Relaxed structures from a DFT study of these cases:
- Si in place of one Ti atom 0.2 Å below the Si/Ti-terminated Ti5Si3(0001) surface
- Si in place of one Ti atom 1.1 Å below the Si/Ti-terminated Ti5Si3(0001) surface
- Si in place of one Ti atom 3.8 Å below the Si/Ti-terminated Ti5Si3(0001) surface
- Si in place of one Ti atom 5.1 Å below the Si/Ti-terminated Ti5Si3(0001) surface

They can include metastable forms, forms that only their symmetry keeps from distorting, and reference structures, such as a clean host or a free molecule. Many lattices were held, and may come from another functional. Learned potentials proposed many of the starting structures, and made any amorphous part.

A slab (19 Si and 27 Ti atoms), relaxed in rev-vdW-DF2 with the first 16 atoms held:
46
Lattice="7.4436 0 0 -3.7218 6.4463 0 0 0 26.3" pbc="T T F"
Si 2.915 0 5.5
Ti 5.585 0 5.5
Ti 0.929 1.609 5.5
Si -1.458 2.524 5.5
Si 2.264 3.922 5.5
Ti -2.793 4.837 5.5
Ti 3.722 2.149 6.776
Ti 0 4.298 6.776
Ti 1.858 0 8.052
Si 4.529 0 8.052
Ti -0.929 1.609 8.052
Si 1.458 2.524 8.052
Si -2.264 3.922 8.052
Ti 2.793 4.837 8.052
Ti 3.722 2.149 9.328
Ti 0 4.298 9.328
Si 2.918 0 10.588
Ti 5.593 0 10.628
Ti 0.919 1.599 10.593
Si -1.463 2.533 10.61
Si 2.259 3.913 10.61
Ti 4.641 4.847 10.593
Ti 3.723 2.137 11.878
Ti 0.001 4.31 11.878
Ti 1.832 0 13.108
Si 1.454 2.528 13.118
Si 5.176 3.919 13.119
Si 4.501 0 13.211
Ti 6.509 1.602 13.167
Ti 2.787 4.845 13.167
Ti 3.718 2.193 14.462
Ti -0.004 4.254 14.463
Si 2.913 0.001 15.549
Ti 0.879 1.61 15.595
Ti 4.602 4.837 15.595
Ti 5.568 0 15.717
Si 5.948 2.578 15.829
Si 2.227 3.869 15.829
Ti 3.745 1.876 17.186
Ti 0.024 4.573 17.186
Si 1.577 0.003 17.811
Ti -0.673 1.532 18.086
Si 1.558 2.735 18.07
Si 5.279 3.713 18.069
Ti 3.05 4.919 18.084
Si 4.883 0.001 18.433

A slab (19 Si and 27 Ti atoms), relaxed in rev-vdW-DF2 with the first 16 atoms held:
46
Lattice="7.4436 0 0 -3.7218 6.4463 0 0 0 26.3" pbc="T T F"
Si 2.915 0 5.5
Ti 5.585 0 5.5
Ti 0.929 1.609 5.5
Si -1.458 2.524 5.5
Si 2.264 3.922 5.5
Ti -2.793 4.837 5.5
Ti 3.722 2.149 6.776
Ti 0 4.298 6.776
Ti 1.858 0 8.052
Si 4.529 0 8.052
Ti -0.929 1.609 8.052
Si 1.458 2.524 8.052
Si -2.264 3.922 8.052
Ti 2.793 4.837 8.052
Ti 3.722 2.149 9.328
Ti 0 4.298 9.328
Si 2.916 0 10.581
Ti 5.595 0 10.629
Ti 0.919 1.598 10.592
Si -1.463 2.533 10.614
Si 2.259 3.914 10.614
Ti 4.641 4.848 10.592
Ti 3.72 2.127 11.877
Ti -0.002 4.319 11.877
Ti 1.837 0 13.1
Si 1.447 2.535 13.114
Si 5.168 3.911 13.114
Si 4.496 0 13.247
Ti 6.505 1.592 13.17
Ti 2.784 4.854 13.17
Ti 3.686 2.18 14.453
Ti -0.036 4.267 14.453
Si 2.95 0 15.636
Ti 0.877 1.604 15.571
Ti 4.599 4.842 15.571
Ti 5.627 0 15.797
Si 5.919 2.559 15.768
Si 2.197 3.887 15.768
Ti 3.685 2.092 17.158
Ti -0.037 4.354 17.158
Si 0.464 0 17.556
Si 1.331 2.308 18.133
Si 5.053 4.138 18.133
Si 4.561 0 18.347
Ti 6.277 1.829 18.268
Ti 2.555 4.617 18.268

A slab (19 Si and 27 Ti atoms), relaxed in rev-vdW-DF2 with the first 16 atoms held:
46
Lattice="7.4436 0 0 -3.7218 6.4463 0 0 0 26.3" pbc="T T F"
Si 2.915 0 5.5
Ti 5.585 0 5.5
Ti 0.929 1.609 5.5
Si -1.458 2.524 5.5
Si 2.264 3.922 5.5
Ti -2.793 4.837 5.5
Ti 3.722 2.149 6.776
Ti 0 4.298 6.776
Ti 1.858 0 8.052
Si 4.529 0 8.052
Ti -0.929 1.609 8.052
Si 1.458 2.524 8.052
Si -2.264 3.922 8.052
Ti 2.793 4.837 8.052
Ti 3.722 2.149 9.328
Ti 0 4.298 9.328
Ti 5.6 0.002 10.6
Ti 0.923 1.596 10.6
Si -1.456 2.537 10.607
Si 2.253 3.917 10.607
Ti 4.642 4.849 10.6
Si -0.797 6.439 10.607
Ti 3.722 2.149 11.862
Ti 0 4.298 11.901
Si 1.447 2.545 13.144
Si -2.241 3.921 13.144
Si 0.795 6.427 13.144
Ti 1.843 0.01 13.157
Ti 6.514 1.591 13.157
Ti 2.809 4.846 13.157
Ti 3.722 2.149 14.382
Ti 0 4.298 14.562
Si 2.935 0.059 15.656
Ti 0.906 1.594 15.661
Si 5.925 2.512 15.655
Si 2.306 3.875 15.655
Ti -2.794 4.865 15.662
Ti 1.889 6.434 15.661
Ti 3.722 2.149 17.118
Si 0 4.298 17.337
Ti 1.819 0.019 18.027
Ti 6.518 1.567 18.027
Ti 2.828 4.862 18.026
Si 4.516 0.003 18.273
Si 1.466 2.535 18.272
Si 5.183 3.91 18.273

A slab (19 Si and 27 Ti atoms), relaxed in rev-vdW-DF2 with the first 16 atoms held:
46
Lattice="7.4436 0 0 -3.7218 6.4463 0 0 0 26.3" pbc="T T F"
Si 2.915 0 5.5
Ti 5.585 0 5.5
Ti 0.929 1.609 5.5
Si -1.458 2.524 5.5
Si 2.264 3.922 5.5
Ti -2.793 4.837 5.5
Ti 3.722 2.149 6.776
Ti 0 4.298 6.776
Ti 1.858 0 8.052
Si 4.529 0 8.052
Ti -0.929 1.609 8.052
Si 1.458 2.524 8.052
Si -2.264 3.922 8.052
Ti 2.793 4.837 8.052
Ti 3.722 2.149 9.328
Ti 0 4.298 9.328
Ti 5.603 0.007 10.599
Ti 0.927 1.592 10.6
Si -1.448 2.544 10.594
Si 2.242 3.919 10.596
Ti 4.636 4.848 10.601
Si -0.794 6.427 10.595
Ti 3.723 2.149 11.838
Ti -0.001 4.297 11.957
Si 4.527 0.034 13.116
Ti -0.918 1.596 13.126
Si 1.489 2.507 13.116
Si 5.151 3.903 13.119
Ti 2.797 4.85 13.129
Ti -1.879 6.442 13.127
Ti 3.723 2.148 14.395
Si 0.004 4.298 14.437
Ti 5.639 0.001 15.65
Ti 0.907 1.56 15.649
Si 2.958 0.038 15.653
Si 5.932 2.541 15.652
Si 2.277 3.864 15.655
Ti 4.621 4.883 15.653
Ti -0.002 4.297 17.011
Ti 3.723 2.147 17.137
Ti 1.88 0.006 17.996
Ti 6.5 1.619 17.994
Ti 2.79 4.815 17.998
Si 1.425 2.512 18.211
Si -2.257 3.955 18.216
Si 0.835 6.422 18.216

A slab (19 Si and 27 Ti atoms), relaxed in rev-vdW-DF2 with the first 16 atoms held:
46
Lattice="7.4436 0 0 -3.7218 6.4463 0 0 0 26.3" pbc="T T F"
Si 2.915 0 5.5
Ti 5.585 0 5.5
Ti 0.929 1.609 5.5
Si -1.458 2.524 5.5
Si 2.264 3.922 5.5
Ti -2.793 4.837 5.5
Ti 3.722 2.149 6.776
Ti 0 4.298 6.776
Ti 1.858 0 8.052
Si 4.529 0 8.052
Ti -0.929 1.609 8.052
Si 1.458 2.524 8.052
Si -2.264 3.922 8.052
Ti 2.793 4.837 8.052
Ti 3.722 2.149 9.328
Ti 0 4.298 9.328
Si 2.96 0 10.532
Ti 5.566 0 10.578
Ti 0.939 1.583 10.623
Si -1.451 2.524 10.597
Si 2.27 3.922 10.598
Ti -2.783 4.863 10.624
Ti 3.735 2.145 11.862
Ti 0.013 4.302 11.862
Si 1.816 0.002 13.087
Ti -0.848 1.55 13.134
Ti 2.874 4.895 13.136
Si 0.86 6.445 13.084
Si 1.502 2.621 13.176
Si 5.224 3.825 13.179
Ti 3.723 2.068 14.42
Ti 0.002 4.376 14.421
Si -1.454 2.551 15.632
Si 2.267 3.891 15.634
Ti 1.887 6.445 15.613
Ti 0.939 1.56 15.665
Ti -2.782 4.882 15.669
Si -0.703 6.445 15.87
Ti 3.737 2.218 17.116
Ti 0.01 4.226 17.116
Ti -0.917 1.599 18.016
Ti 2.804 4.843 18.017
Ti -1.855 6.444 18.137
Si 0.804 6.445 18.143
Si 1.455 2.485 18.278
Si -2.268 3.958 18.285

A slab (19 Si and 27 Ti atoms), relaxed in rev-vdW-DF2 with the first 16 atoms held:
46
Lattice="7.4436 0 0 -3.7218 6.4463 0 0 0 26.3" pbc="T T F"
Si 2.915 0 5.5
Ti 5.585 0 5.5
Ti 0.929 1.609 5.5
Si -1.458 2.524 5.5
Si 2.264 3.922 5.5
Ti -2.793 4.837 5.5
Ti 3.722 2.149 6.776
Ti 0 4.298 6.776
Ti 1.858 0 8.052
Si 4.529 0 8.052
Ti -0.929 1.609 8.052
Si 1.458 2.524 8.052
Si -2.264 3.922 8.052
Ti 2.793 4.837 8.052
Ti 3.722 2.149 9.328
Ti 0 4.298 9.328
Ti 5.566 0 10.578
Ti 0.935 1.588 10.583
Si -1.45 2.516 10.564
Si 2.271 3.93 10.565
Ti -2.787 4.859 10.583
Si 2.94 0 10.683
Ti 3.773 2.231 11.905
Ti 0.051 4.215 11.905
Si 4.508 0 13.084
Ti 6.451 1.677 13.117
Ti 2.729 4.77 13.117
Si 1.504 2.357 13.248
Si -2.218 4.089 13.249
Si 0.644 0 14.013
Ti 3.836 2.113 14.498
Ti 0.115 4.334 14.498
Ti 5.78 0 15.583
Si -1.335 2.531 15.744
Si 2.386 3.915 15.746
Ti 1.084 1.605 15.921
Ti -2.638 4.842 15.922
Si 3.157 0 15.984
Ti 3.875 2.235 17.244
Ti 0.151 4.212 17.244
Si 4.717 0 18.177
Ti -0.757 1.601 18.153
Ti 2.965 4.844 18.154
Ti 2.099 0 18.325
Si 1.613 2.493 18.461
Si -2.11 3.955 18.464
